Relaxed structures from a DFT study of these cases:
- cleavage on the (310) plane of Cu (Fm-3m)
- the (310) surface of Cu (Fm-3m); cut between atomic planes 0.56 Å apart

They can include metastable forms, forms that only their symmetry keeps from distorting, and reference structures, such as a clean host or a free molecule. Many lattices were held, and may come from another functional. Learned potentials proposed many of the starting structures, and made any amorphous part.

A slab (28 Cu atoms), relaxed in r2SCAN with the first 8 atoms held:
28
Lattice="3.5733 0 0 0 5.6499 0 0 0 27.8" pbc="T T F"
Cu 1.786 1.697 11.899
Cu 0 3.392 12.464
Cu 1.786 5.087 13.029
Cu 0 1.132 13.594
Cu 1.786 2.827 14.159
Cu 0 4.522 14.724
Cu 1.786 0.567 15.289
Cu 0 2.262 15.854
Cu 1.786 1.736 6.388
Cu 0 3.391 6.89
Cu 1.786 5.075 7.368
Cu 0 1.09 7.902
Cu 1.786 2.843 8.525
Cu 0 4.541 9.079
Cu 1.786 0.574 9.636
Cu 0 2.258 10.2
Cu 1.786 3.957 10.77
Cu 0 0.003 11.335
Cu 1.786 3.956 16.418
Cu 0 0.002 16.982
Cu 1.786 1.701 17.552
Cu 0 3.385 18.117
Cu 1.786 5.068 18.674
Cu 0 1.116 19.227
Cu 1.786 2.869 19.851
Cu 0 4.534 20.384
Cu 1.786 0.568 20.862
Cu 0 2.223 21.364
